Relaxed structures: Cu6Sn5 with Au on 2 of 12 Cu sites and Al on 2 of 10 Sn sites

The cell and atoms relaxed within their starting symmetry. The learned potential PET-MAD chose the sites of any additives.

The crystal (Al2Au2Cu10Sn8), relaxed in r2SCAN:
{"group": "P-1", "cell": {"a": 6.612, "b": 6.615, "c": 9.827, "alpha": 81.53, "beta": 83.04, "gamma": 66.23}, "sites": [["Al", "2i", 0.2549, 0.5743, 0.9695], ["Au", "2i", 0.1745, 0.2384, 0.0899], ["Cu", "1a", 0, 0, 0], ["Cu", "1b", 0, 0, 0.5], ["Cu", "2i", 0.1674, 0.8295, 0.7487], ["Cu", "2i", 0.192, 0.1944, 0.6046], ["Cu", "2i", 0.3793, 0.4182, 0.7028], ["Cu", "2i", 0.4312, 0.3868, 0.1945], ["Sn", "2i", 0.0536, 0.3795, 0.355], ["Sn", "2i", 0.192, 0.8008, 0.245], ["Sn", "2i", 0.3717, 0.0513, 0.8504], ["Sn", "2i", 0.446, 0.7684, 0.5297]]}
